Relaxed surfaces of Ga2Co3Mn3 (R3m)

Miller indices refer to the conventional cell with roughly a = 4.1 Å, c = 20.0 Å. A slab's termination, or an adsorbate's site, needn't be the most stable one. Unless it was free, the lattice is the bulk crystal's, which may come from another functional.

A (11-20) slab with N added as an adsorbate (12 Co, 8 Ga, 12 Mn and 1 N atoms, net moment 21.2 μB), relaxed in RPBE with the first 16 atoms held:
33
Lattice="7.1372 0 0 2.3791 6.7413 0 0 0 20.461" pbc="T T F"
Ga 4.813 3.299 5.603
Ga 7.144 0.114 5.782
Mn 7.096 5.146 5.806
Mn 2.401 1.613 5.88
Mn 2.391 4.225 5.891
Co 4.81 0.884 6.007
Co 7.127 2.567 6.004
Co 4.66 5.791 5.986
Co 1.187 0.823 7.933
Co 3.61 2.557 7.882
Mn 5.925 4.197 7.854
Co 8.313 5.881 7.895
Ga 3.554 0.055 7.977
Mn 5.965 1.663 7.976
Ga 1.209 3.29 7.998
Mn 3.546 5.082 8.025
Ga 7.131 0.066 9.93
Mn 7.082 5.059 9.931
Mn 2.425 1.684 9.976
Ga 4.785 3.28 9.958
Co 4.777 0.804 10.051
Co 7.18 2.538 10.115
Mn 2.362 4.218 10.121
Co 4.713 5.882 10.104
Co 1.329 0.955 12.007
Co 3.603 2.606 11.957
Co 8.117 5.713 12.012
Mn 5.898 4.192 12.101
Ga 3.57 0.117 12.161
Mn 5.992 1.543 12.167
Mn 3.465 5.197 12.23
Ga 1.257 3.318 12.333
N 9.476 6.732 12.681

A (11-20) slab with N added as an adsorbate (12 Co, 8 Ga, 12 Mn and 1 N atoms, net moment 24 μB), relaxed in RPBE with the first 16 atoms held:
33
Lattice="7.1372 0 0 2.3791 6.7413 0 0 0 20.461" pbc="T T F"
Ga 4.813 3.299 5.603
Ga 7.144 0.114 5.782
Mn 7.096 5.146 5.806
Mn 2.401 1.613 5.88
Mn 2.391 4.225 5.891
Co 4.81 0.884 6.007
Co 7.127 2.567 6.004
Co 4.66 5.791 5.986
Co 1.187 0.823 7.933
Co 3.61 2.557 7.882
Mn 5.925 4.197 7.854
Co 8.313 5.881 7.895
Ga 3.554 0.055 7.977
Mn 5.965 1.663 7.976
Ga 1.209 3.29 7.998
Mn 3.546 5.082 8.025
Ga 4.786 3.28 9.939
Mn 7.107 5.078 9.923
Ga 7.125 0.048 9.991
Co 4.757 0.824 10.031
Mn 2.387 1.654 9.994
Co 7.168 2.559 10.079
Mn 2.373 4.191 10.1
Co 4.74 5.864 10.08
Co 1.269 0.811 11.982
Co 3.621 2.584 12.021
Co 8.245 5.749 11.964
Ga 3.619 0.094 12.144
Mn 6.015 1.553 12.118
Mn 5.965 4.202 12.106
Mn 3.49 5.094 12.146
Ga 1.221 3.241 12.289
N 4.448 3.827 13.05

A (11-20) slab (12 Co, 8 Ga and 12 Mn atoms, net moment 23.2 μB), relaxed in RPBE with the first 16 atoms held:
32
Lattice="7.1372 0 0 2.3791 6.7413 0 0 0 20.461" pbc="T T F"
Ga 4.813 3.299 5.603
Ga 7.144 0.114 5.782
Mn 7.096 5.146 5.806
Mn 2.401 1.613 5.88
Mn 2.391 4.225 5.891
Co 4.81 0.884 6.007
Co 7.127 2.567 6.004
Co 4.66 5.791 5.986
Co 1.187 0.823 7.933
Co 3.61 2.557 7.882
Mn 5.925 4.197 7.854
Co 8.313 5.881 7.895
Ga 3.554 0.055 7.977
Mn 5.965 1.663 7.976
Ga 1.209 3.29 7.998
Mn 3.546 5.082 8.025
Mn 7.115 5.077 9.934
Ga 7.124 0.052 9.985
Co 4.759 0.819 10.028
Mn 2.399 1.66 9.983
Ga 4.781 3.285 9.964
Co 7.181 2.552 10.079
Mn 2.36 4.194 10.109
Co 4.746 5.878 10.068
Co 1.247 0.889 11.951
Co 3.556 2.564 11.954
Co 8.223 5.786 11.976
Mn 5.968 1.614 12.082
Mn 5.96 4.225 12.072
Ga 3.577 0.115 12.177
Mn 3.526 5.141 12.154
Ga 1.247 3.3 12.364
